Relaxed structures: RbClF

In RbClF, a fraction x of the Rb atoms was replaced by K. Every composition used one cell of 12 atoms with 4 of these sites, and the atoms and the lattice relaxed.

RbClF (I4/mmm), relaxed in r2SCAN+D4 (our DFT code):
{"group": "I4/mmm", "cell": {"a": 3.962, "c": 18.672}, "sites": [["Cl", "4e", 0, 0, 0.444], ["F", "4e", 0, 0, 0.3153], ["Rb", "4e", 0, 0, 0.1679]]}

RbClF (I4/mmm), relaxed in mBEEF (VASP):
{"group": "I4/mmm", "cell": {"a": 4.034, "c": 18.926}, "sites": [["Cl", "4e", 0, 0, 0.4457], ["F", "4e", 0, 0, 0.3168], ["Rb", "4e", 0, 0, 0.1691]]}

RbClF (I4/mmm), relaxed in HSE03 (our DFT code):
{"group": "I4/mmm", "cell": {"a": 4.023, "c": 19.066}, "sites": [["Cl", "4e", 0, 0, 0.4464], ["F", "4e", 0, 0, 0.317], ["Rb", "4e", 0, 0, 0.1711]]}

RbClF (started in I4/mmm), relaxed in PBEsol+D3 (SIESTA):
{"group": "Fmmm", "cell": {"a": 5.579, "b": 5.58, "c": 18.371}, "sites": [["Cl", "8i", 0, 0, 0.4422], ["F", "8i", 0, 0, 0.315], ["Rb", "8i", 0, 0, 0.1658]]}

KRb3Cl4F4 (Amm2), relaxed in PBEsol (our DFT code):
{"group": "Amm2", "cell": {"a": 5.56, "b": 5.56, "c": 18.393}, "sites": [["Cl", "2a", 0, 0, 0.4427], ["Cl", "2a", 0, 0, 0.5569], ["Cl", "2b", 0.5, 0, 0.0562], ["Cl", "2b", 0.5, 0, 0.9419], ["F", "2a", 0, 0, 0.3174], ["F", "2a", 0, 0, 0.6885], ["F", "2b", 0.5, 0, 0.185], ["F", "2b", 0.5, 0, 0.8156], ["K", "2a", 0, 0, 0.8285], ["Rb", "2a", 0, 0, 0.167], ["Rb", "2b", 0.5, 0, 0.3339], ["Rb", "2b", 0.5, 0, 0.6665]]}

KRb3Cl4F4 (Amm2), relaxed in HSE03 (our DFT code):
{"group": "Amm2", "cell": {"a": 5.622, "b": 5.621, "c": 19.046}, "sites": [["Cl", "2a", 0, 0, 0.4451], ["Cl", "2a", 0, 0, 0.5523], ["Cl", "2b", 0.5, 0, 0.0524], ["Cl", "2b", 0.5, 0, 0.9452], ["F", "2a", 0, 0, 0.3193], ["F", "2a", 0, 0, 0.688], ["F", "2b", 0.5, 0, 0.1837], ["F", "2b", 0.5, 0, 0.8176], ["K", "2a", 0, 0, 0.824], ["Rb", "2a", 0, 0, 0.1715], ["Rb", "2b", 0.5, 0, 0.3298], ["Rb", "2b", 0.5, 0, 0.6711]]}

KRbCl2F2 (Cmcm), relaxed in PBEsol (our DFT code):
{"group": "Cmcm", "cell": {"a": 5.489, "b": 18.348, "c": 5.495}, "sites": [["Cl", "4c", 0, 0.1919, 0.25], ["Cl", "4c", 0, 0.3062, 0.25], ["F", "4c", 0, 0.0619, 0.25], ["F", "4c", 0, 0.4331, 0.25], ["K", "4c", 0, 0.0787, 0.75], ["Rb", "4c", 0, 0.4162, 0.75]]}

KRbCl2F2 (Cmcm), relaxed in r2SCAN+D4 (our DFT code):
{"group": "Cmcm", "cell": {"a": 5.463, "b": 18.565, "c": 5.47}, "sites": [["Cl", "4c", 0, 0.1928, 0.25], ["Cl", "4c", 0, 0.3051, 0.25], ["F", "4c", 0, 0.0612, 0.25], ["F", "4c", 0, 0.4331, 0.25], ["K", "4c", 0, 0.0779, 0.75], ["Rb", "4c", 0, 0.4176, 0.75]]}

KRbCl2F2 (Cmcm), relaxed in mBEEF (VASP):
{"group": "Cmcm", "cell": {"a": 5.552, "b": 18.844, "c": 5.562}, "sites": [["Cl", "4c", 0, 0.1953, 0.25], ["Cl", "4c", 0, 0.3041, 0.25], ["F", "4c", 0, 0.0624, 0.25], ["F", "4c", 0, 0.4313, 0.25], ["K", "4c", 0, 0.0766, 0.75], ["Rb", "4c", 0, 0.419, 0.75]]}

KRbCl2F2 (Cmcm), relaxed in HSE03 (our DFT code):
{"group": "Cmcm", "cell": {"a": 5.544, "b": 19.01, "c": 5.554}, "sites": [["Cl", "4c", 0, 0.1962, 0.25], ["Cl", "4c", 0, 0.3035, 0.25], ["F", "4c", 0, 0.0632, 0.25], ["F", "4c", 0, 0.4315, 0.25], ["K", "4c", 0, 0.0736, 0.75], ["Rb", "4c", 0, 0.4202, 0.75]]}

KRbCl2F2 (Cmcm), relaxed in PBEsol+D3 (SIESTA):
{"group": "Cmcm", "cell": {"a": 5.444, "b": 18.277, "c": 5.448}, "sites": [["Cl", "4c", 0, 0.1906, 0.25], ["Cl", "4c", 0, 0.3065, 0.25], ["F", "4c", 0, 0.0612, 0.25], ["F", "4c", 0, 0.4334, 0.25], ["K", "4c", 0, 0.0802, 0.75], ["Rb", "4c", 0, 0.4159, 0.75]]}

K3RbCl4F4 (Amm2), relaxed in PBEsol (our DFT code):
{"group": "Amm2", "cell": {"a": 5.414, "b": 5.413, "c": 18.306}, "sites": [["Cl", "2a", 0, 0, 0.443], ["Cl", "2a", 0, 0, 0.5575], ["Cl", "2b", 0.5, 0, 0.0585], ["Cl", "2b", 0.5, 0, 0.9442], ["F", "2a", 0, 0, 0.3112], ["F", "2a", 0, 0, 0.683], ["F", "2b", 0.5, 0, 0.1859], ["F", "2b", 0.5, 0, 0.8129], ["K", "2a", 0, 0, 0.1703], ["K", "2b", 0.5, 0, 0.3282], ["K", "2b", 0.5, 0, 0.671], ["Rb", "2a", 0, 0, 0.8343]]}

K3RbCl4F4 (Amm2), relaxed in HSE03 (our DFT code):
{"group": "Amm2", "cell": {"a": 5.468, "b": 5.466, "c": 18.981}, "sites": [["Cl", "2a", 0, 0, 0.4449], ["Cl", "2a", 0, 0, 0.5523], ["Cl", "2b", 0.5, 0, 0.0519], ["Cl", "2b", 0.5, 0, 0.9447], ["F", "2a", 0, 0, 0.319], ["F", "2a", 0, 0, 0.688], ["F", "2b", 0.5, 0, 0.1865], ["F", "2b", 0.5, 0, 0.816], ["K", "2a", 0, 0, 0.8251], ["K", "2b", 0.5, 0, 0.3245], ["K", "2b", 0.5, 0, 0.6774], ["Rb", "2a", 0, 0, 0.1695]]}

KClF (I4/mmm), relaxed in HSE06 (our DFT code):
{"group": "I4/mmm", "cell": {"a": 3.806, "c": 18.928}, "sites": [["Cl", "4e", 0, 0, 0.4464], ["F", "4e", 0, 0, 0.3148], ["K", "4e", 0, 0, 0.1755]]}

KClF (I4/mmm), relaxed in PBEsol (our DFT code):
{"group": "I4/mmm", "cell": {"a": 3.768, "c": 18.246}, "sites": [["Cl", "4e", 0, 0, 0.4427], ["F", "4e", 0, 0, 0.3135], ["K", "4e", 0, 0, 0.1705]]}

KClF (I4/mmm), relaxed in r2SCAN+D4 (our DFT code):
{"group": "I4/mmm", "cell": {"a": 3.747, "c": 18.428}, "sites": [["Cl", "4e", 0, 0, 0.4436], ["F", "4e", 0, 0, 0.3129], ["K", "4e", 0, 0, 0.1715]]}

KClF (I4/mmm), relaxed in mBEEF (VASP):
{"group": "I4/mmm", "cell": {"a": 3.812, "c": 18.71}, "sites": [["Cl", "4e", 0, 0, 0.4454], ["F", "4e", 0, 0, 0.3145], ["K", "4e", 0, 0, 0.1729]]}

KClF (I4/mmm), relaxed in HSE03 (our DFT code):
{"group": "I4/mmm", "cell": {"a": 3.806, "c": 18.916}, "sites": [["Cl", "4e", 0, 0, 0.4463], ["F", "4e", 0, 0, 0.3148], ["K", "4e", 0, 0, 0.1753]]}

KClF (started in I4/mmm), relaxed in PBEsol+D3 (SIESTA):
{"group": "Fmmm", "cell": {"a": 5.279, "b": 5.283, "c": 18.203}, "sites": [["Cl", "8i", 0, 0, 0.4421], ["F", "8i", 0, 0, 0.313], ["K", "8i", 0, 0, 0.1698]]}
